Relaxed structures: Fm-3m LaN(100) on Pm-3m SrZrO3(100)

5 cells of LaN(100) on 4 of SrZrO3(100), with [031] along [010]; the film is strained by −1.0% and −1.0% in the plane and +0.9% along its normal. The learned potential PET-MAD placed the film on the substrate, for up to three pairs of terminations. DFT then relaxed up to 6 Å on each side of the interface, with the rest of the substrate held and the rest of the film rigid, and the same atoms of each slab alone.

The interface (45 La, 45 N, 60 O, 20 Sr and 20 Zr atoms), relaxed in r2SCAN+rVV10:
190
Lattice="8.2797 0 0 0 8.2797 0 0 0 56" pbc="T T F"
O 2.052 2.053 6.931
O 6.191 2.053 6.931
O 2.052 6.193 6.931
O 6.191 6.193 6.931
Sr 0.012 0.011 7.242
Sr 4.152 0.011 7.242
Sr 0.012 4.151 7.242
Sr 4.152 4.151 7.242
Zr 2.069 2.069 8.956
O 4.137 2.063 9.013
Zr 6.209 2.069 8.956
O 8.277 2.063 9.013
O 2.067 4.137 9.013
O 6.207 4.137 9.013
Zr 2.069 6.209 8.956
O 4.137 6.203 9.013
Zr 6.209 6.209 8.956
O 8.277 6.203 9.013
O 2.067 8.277 9.013
O 6.207 8.277 9.013
O 2.069 2.069 11.088
O 6.209 2.069 11.088
Sr 0 4.137 11.149
Sr 4.14 4.137 11.149
O 2.069 6.209 11.088
O 6.209 6.209 11.088
Sr 0 8.277 11.149
Sr 4.14 8.277 11.149
O 2.07 0 13.144
O 6.21 0 13.144
O 0 2.07 13.144
Zr 2.07 2.07 13.144
O 4.14 2.07 13.144
Zr 6.21 2.07 13.144
O 2.07 4.14 13.144
O 6.21 4.14 13.144
O 0 6.21 13.144
Zr 2.07 6.21 13.144
O 4.14 6.21 13.144
Zr 6.21 6.21 13.144
Sr 0 0 15.214
Sr 4.14 0 15.214
O 2.07 2.07 15.214
O 6.21 2.07 15.214
Sr 0 4.14 15.214
Sr 4.14 4.14 15.214
O 2.07 6.21 15.214
O 6.21 6.21 15.214
O 2.07 0 17.284
O 6.21 0 17.284
O 0 2.07 17.284
Zr 2.07 2.07 17.284
O 4.14 2.07 17.284
Zr 6.21 2.07 17.284
O 2.07 4.14 17.284
O 6.21 4.14 17.284
O 0 6.21 17.284
Zr 2.07 6.21 17.284
O 4.14 6.21 17.284
Zr 6.21 6.21 17.284
Sr 0 0 19.354
Sr 4.14 0 19.354
O 2.07 2.07 19.354
O 6.21 2.07 19.354
Sr 0 4.14 19.354
Sr 4.14 4.14 19.354
O 2.07 6.21 19.354
O 6.21 6.21 19.354
O 1.618 4.121 21.288
O 6.668 4.158 21.294
O 8.242 1.608 21.377
Zr 2.032 2.08 21.413
Zr 6.209 2.103 21.413
Zr 2.068 6.174 21.413
Zr 6.245 6.194 21.417
O 0.037 6.67 21.363
O 5.811 0.018 21.502
O 4.107 2.485 21.451
O 4.173 5.789 21.463
O 2.466 8.261 21.506
Sr 0.001 8.269 23.393
Sr 4.138 0.001 23.46
O 1.791 2.197 23.47
O 6.17 2.478 23.47
Sr 0 4.139 23.539
Sr 4.11 4.12 23.466
O 2.09 5.8 23.47
O 6.525 6.115 23.474
O 1.945 8.124 25.136
O 6.34 0.164 25.167
O 4.023 1.663 25.338
O 4.259 6.624 25.334
Zr 1.893 1.83 25.513
Zr 5.998 2.247 25.51
Zr 2.28 6.039 25.515
Zr 6.387 6.45 25.516
O 8.119 2.198 25.703
O 2.372 3.956 25.691
O 5.912 4.331 25.696
O 0.164 6.096 25.717
La 4.141 8.278 27.309
N 1.944 1.397 27.737
N 5.562 2.184 27.777
N 2.716 6.097 27.764
N 6.329 6.882 27.751
La 7.804 1.643 28.122
La 2.477 3.667 28.124
La 5.79 4.611 28.128
La 0.468 6.607 28.138
N 0.006 4.143 28.505
La 1.716 0.811 30.735
La 4.958 2.4 30.719
La 3.307 5.851 30.731
La 6.55 7.437 30.731
N 7.515 1.567 30.773
N 2.602 3.358 30.779
N 5.706 4.939 30.78
N 0.784 6.724 30.786
N 4.146 0 30.946
La 8.269 4.118 30.856
N 1.653 0.818 33.406
La 7.448 1.645 33.406
N 4.965 2.474 33.406
La 2.481 3.301 33.406
N 8.276 4.129 33.406
La 5.793 4.957 33.406
N 3.309 5.785 33.406
La 0.825 6.613 33.406
N 6.62 7.441 33.406
La 4.137 8.269 33.406
La 1.653 0.818 36.075
N 7.448 1.645 36.075
La 4.965 2.474 36.075
N 2.481 3.301 36.075
La 8.276 4.129 36.075
N 5.793 4.957 36.075
La 3.309 5.785 36.075
N 0.825 6.613 36.075
La 6.62 7.441 36.075
N 4.137 8.269 36.075
N 1.653 0.818 38.744
La 7.448 1.645 38.744
N 4.965 2.474 38.744
La 2.481 3.301 38.744
N 8.276 4.129 38.744
La 5.793 4.957 38.744
N 3.309 5.785 38.744
La 0.825 6.613 38.744
N 6.62 7.441 38.744
La 4.137 8.269 38.744
La 1.653 0.818 41.413
N 7.448 1.645 41.413
La 4.965 2.474 41.413
N 2.481 3.301 41.413
La 8.276 4.129 41.413
N 5.793 4.957 41.413
La 3.309 5.785 41.413
N 0.825 6.613 41.413
La 6.62 7.441 41.413
N 4.137 8.269 41.413
N 1.653 0.818 44.082
La 7.448 1.645 44.082
N 4.965 2.474 44.082
La 2.481 3.301 44.082
N 8.276 4.129 44.082
La 5.793 4.957 44.082
N 3.309 5.785 44.082
La 0.825 6.613 44.082
N 6.62 7.441 44.082
La 4.137 8.269 44.082
La 1.654 0.816 46.688
La 4.966 2.472 46.688
La 8.278 4.128 46.688
La 3.31 5.784 46.688
La 6.622 7.439 46.688
N 7.449 1.648 46.77
N 2.481 3.304 46.77
N 5.793 4.96 46.77
N 0.825 6.616 46.77
N 4.137 8.272 46.77
N 1.658 0.811 49.136
N 4.97 2.467 49.136
N 0.002 4.123 49.136
N 3.314 5.779 49.136
N 6.626 7.435 49.136
La 7.45 1.644 49.237
La 2.482 3.3 49.237
La 5.794 4.956 49.237
La 0.826 6.612 49.237
La 4.138 8.268 49.237

The strained slab of Fm-3m LaN(100) alone (45 La and 45 N atoms), relaxed in r2SCAN+rVV10:
90
Lattice="8.2797 0 0 0 8.2797 0 0 0 34.56" pbc="T T F"
La 7.441 1.651 6.654
La 2.473 3.307 6.654
La 5.785 4.963 6.654
La 0.818 6.619 6.654
La 4.129 8.274 6.654
N 1.663 0.824 6.819
N 4.974 2.479 6.819
N 0.006 4.135 6.819
N 3.318 5.791 6.819
N 6.63 7.447 6.819
N 7.445 1.652 9.129
N 2.478 3.308 9.129
N 5.789 4.964 9.129
N 0.822 6.62 9.129
N 4.133 8.276 9.129
La 1.649 0.822 9.232
La 4.961 2.478 9.232
La 8.273 4.134 9.232
La 3.305 5.79 9.232
La 6.617 7.446 9.232
N 1.65 0.823 11.942
La 7.446 1.651 11.942
N 4.962 2.479 11.942
La 2.478 3.307 11.942
N 8.274 4.135 11.942
La 5.79 4.963 11.942
N 3.306 5.791 11.942
La 0.822 6.619 11.942
N 6.618 7.447 11.942
La 4.134 8.275 11.942
La 1.65 0.823 14.611
N 7.446 1.651 14.611
La 4.962 2.479 14.611
N 2.478 3.307 14.611
La 8.274 4.135 14.611
N 5.79 4.963 14.611
La 3.306 5.791 14.611
N 0.822 6.619 14.611
La 6.618 7.447 14.611
N 4.134 8.275 14.611
N 1.65 0.823 17.28
La 7.446 1.651 17.28
N 4.962 2.479 17.28
La 2.478 3.307 17.28
N 8.274 4.135 17.28
La 5.79 4.963 17.28
N 3.306 5.791 17.28
La 0.822 6.619 17.28
N 6.618 7.447 17.28
La 4.134 8.275 17.28
La 1.65 0.823 19.949
N 7.446 1.651 19.949
La 4.962 2.479 19.949
N 2.478 3.307 19.949
La 8.274 4.135 19.949
N 5.79 4.963 19.949
La 3.306 5.791 19.949
N 0.822 6.619 19.949
La 6.618 7.447 19.949
N 4.134 8.275 19.949
N 1.65 0.823 22.618
La 7.446 1.651 22.618
N 4.962 2.479 22.618
La 2.478 3.307 22.618
N 8.274 4.135 22.618
La 5.79 4.963 22.618
N 3.306 5.791 22.618
La 0.822 6.619 22.618
N 6.618 7.447 22.618
La 4.134 8.275 22.618
La 1.652 0.821 25.224
La 4.963 2.477 25.224
La 8.275 4.133 25.224
La 3.308 5.789 25.224
La 6.62 7.445 25.224
N 7.447 1.654 25.307
N 2.479 3.31 25.307
N 5.791 4.965 25.307
N 0.823 6.621 25.307
N 4.135 8.277 25.307
N 1.656 0.817 27.673
N 4.968 2.473 27.673
N 0 4.129 27.673
N 3.312 5.785 27.673
N 6.624 7.441 27.673
La 7.448 1.649 27.773
La 2.48 3.305 27.773
La 5.792 4.961 27.773
La 0.824 6.617 27.773
La 4.136 8.273 27.773

The interface (45 La, 45 N, 60 O, 20 Sr and 20 Zr atoms), relaxed in r2SCAN+rVV10:
190
Lattice="8.2797 0 0 0 8.2797 0 0 0 56" pbc="T T F"
O 0.002 2.064 6.988
Zr 2.068 2.065 6.975
O 4.141 2.064 6.988
Zr 6.207 2.065 6.975
O 2.075 4.136 6.987
O 6.215 4.136 6.987
O 0.002 6.204 6.988
Zr 2.068 6.205 6.975
O 4.141 6.204 6.988
Zr 6.207 6.205 6.975
O 2.075 8.276 6.987
O 6.215 8.276 6.987
Sr 4.132 4.134 8.809
Sr 8.272 4.134 8.809
Sr 4.132 8.274 8.809
Sr 8.272 8.274 8.809
O 2.075 2.068 8.928
O 6.215 2.068 8.928
O 2.075 6.208 8.928
O 6.215 6.208 8.928
O 0.004 2.07 11.015
Zr 2.071 2.069 11.02
O 4.144 2.07 11.015
Zr 6.21 2.069 11.02
O 2.084 4.139 11.017
O 6.224 4.139 11.017
O 0.004 6.21 11.015
Zr 2.071 6.209 11.02
O 4.144 6.21 11.015
Zr 6.21 6.209 11.02
O 2.084 8.279 11.017
O 6.224 8.279 11.017
Sr 0 0 13.066
Sr 4.14 0 13.066
O 2.07 2.07 13.066
O 6.21 2.07 13.066
Sr 0 4.14 13.066
Sr 4.14 4.14 13.066
O 2.07 6.21 13.066
O 6.21 6.21 13.066
O 2.07 0 15.136
O 6.21 0 15.136
O 0 2.07 15.136
Zr 2.07 2.07 15.136
O 4.14 2.07 15.136
Zr 6.21 2.07 15.136
O 2.07 4.14 15.136
O 6.21 4.14 15.136
O 0 6.21 15.136
Zr 2.07 6.21 15.136
O 4.14 6.21 15.136
Zr 6.21 6.21 15.136
Sr 0 0 17.206
Sr 4.14 0 17.206
O 2.07 2.07 17.206
O 6.21 2.07 17.206
Sr 0 4.14 17.206
Sr 4.14 4.14 17.206
O 2.07 6.21 17.206
O 6.21 6.21 17.206
O 2.07 0 19.276
O 6.21 0 19.276
O 0 2.07 19.276
Zr 2.07 2.07 19.276
O 4.14 2.07 19.276
Zr 6.21 2.07 19.276
O 2.07 4.14 19.276
O 6.21 4.14 19.276
O 0 6.21 19.276
Zr 2.07 6.21 19.276
O 4.14 6.21 19.276
Zr 6.21 6.21 19.276
Sr 4.234 0.09 21.256
O 2.255 1.913 21.346
Sr 4.138 3.979 21.27
Sr 8.175 4.182 21.336
O 1.751 6.229 21.342
O 6.355 6.378 21.341
Sr 8.23 8.277 21.315
O 6.221 2.053 21.354
O 5.749 4.186 23.137
O 4.046 6.603 23.15
O 2.463 4.085 23.247
O 0.097 2.447 23.287
Zr 2.032 6.104 23.34
O 4.236 1.584 23.396
Zr 2.149 1.972 23.413
Zr 6.098 6.196 23.385
O 6.679 0.026 23.483
Zr 6.288 2.083 23.51
O 8.199 5.765 23.622
O 1.69 8.206 23.632
Sr 4.226 4.227 25.237
Sr 3.764 8.107 25.224
Sr 0.432 3.831 25.312
O 6.417 2.767 25.423
O 5.74 6.418 25.422
Sr 8.126 7.554 25.355
O 2.446 2.225 25.456
O 2.124 5.936 25.457
La 3.33 2.165 27.988
La 6.677 3.631 27.977
La 1.876 5.613 27.971
La 5.311 7.105 28.035
N 4.349 4.492 28.089
N 7.844 6.586 28.063
N 2.92 7.989 28.117
N 0.915 3.219 28.181
La 0.183 0.63 28.276
N 6.061 1.232 28.297
N 0.191 0.537 30.595
N 3.412 2.173 30.604
N 6.753 3.813 30.598
La 4.325 4.651 30.625
La 7.654 6.291 30.645
N 5.208 7.086 30.617
La 5.925 1.355 30.701
La 1.01 3.093 30.672
N 1.844 5.551 30.69
La 2.723 7.965 30.663
La 0.192 0.529 33.345
N 5.988 1.357 33.345
La 3.504 2.184 33.345
N 1.02 3.012 33.345
La 6.816 3.84 33.345
N 4.332 4.668 33.345
La 1.848 5.496 33.345
N 7.644 6.324 33.345
La 5.16 7.152 33.345
N 2.676 7.98 33.345
N 0.192 0.529 36.014
La 5.988 1.357 36.014
N 3.504 2.184 36.014
La 1.02 3.012 36.014
N 6.816 3.84 36.014
La 4.332 4.668 36.014
N 1.848 5.496 36.014
La 7.644 6.324 36.014
N 5.16 7.152 36.014
La 2.676 7.98 36.014
La 0.192 0.529 38.683
N 5.988 1.357 38.683
La 3.504 2.184 38.683
N 1.02 3.012 38.683
La 6.816 3.84 38.683
N 4.332 4.668 38.683
La 1.848 5.496 38.683
N 7.644 6.324 38.683
La 5.16 7.152 38.683
N 2.676 7.98 38.683
N 0.192 0.529 41.352
La 5.988 1.357 41.352
N 3.504 2.184 41.352
La 1.02 3.012 41.352
N 6.816 3.84 41.352
La 4.332 4.668 41.352
N 1.848 5.496 41.352
La 7.644 6.324 41.352
N 5.16 7.152 41.352
La 2.676 7.98 41.352
La 0.192 0.529 44.021
N 5.988 1.357 44.021
La 3.504 2.184 44.021
N 1.02 3.012 44.021
La 6.816 3.84 44.021
N 4.332 4.668 44.021
La 1.848 5.496 44.021
N 7.644 6.324 44.021
La 5.16 7.152 44.021
N 2.676 7.98 44.021
La 5.989 1.355 46.627
La 1.021 3.01 46.627
La 4.333 4.667 46.627
La 7.645 6.322 46.627
La 2.677 7.978 46.627
N 0.193 0.531 46.71
N 3.505 2.187 46.71
N 6.816 3.843 46.71
N 1.849 5.499 46.71
N 5.16 7.155 46.71
N 5.993 1.35 49.075
N 1.026 3.006 49.075
N 4.337 4.662 49.075
N 7.649 6.318 49.075
N 2.681 7.974 49.075
La 0.194 0.527 49.176
La 3.506 2.183 49.176
La 6.817 3.839 49.176
La 1.849 5.495 49.176
La 5.161 7.151 49.176
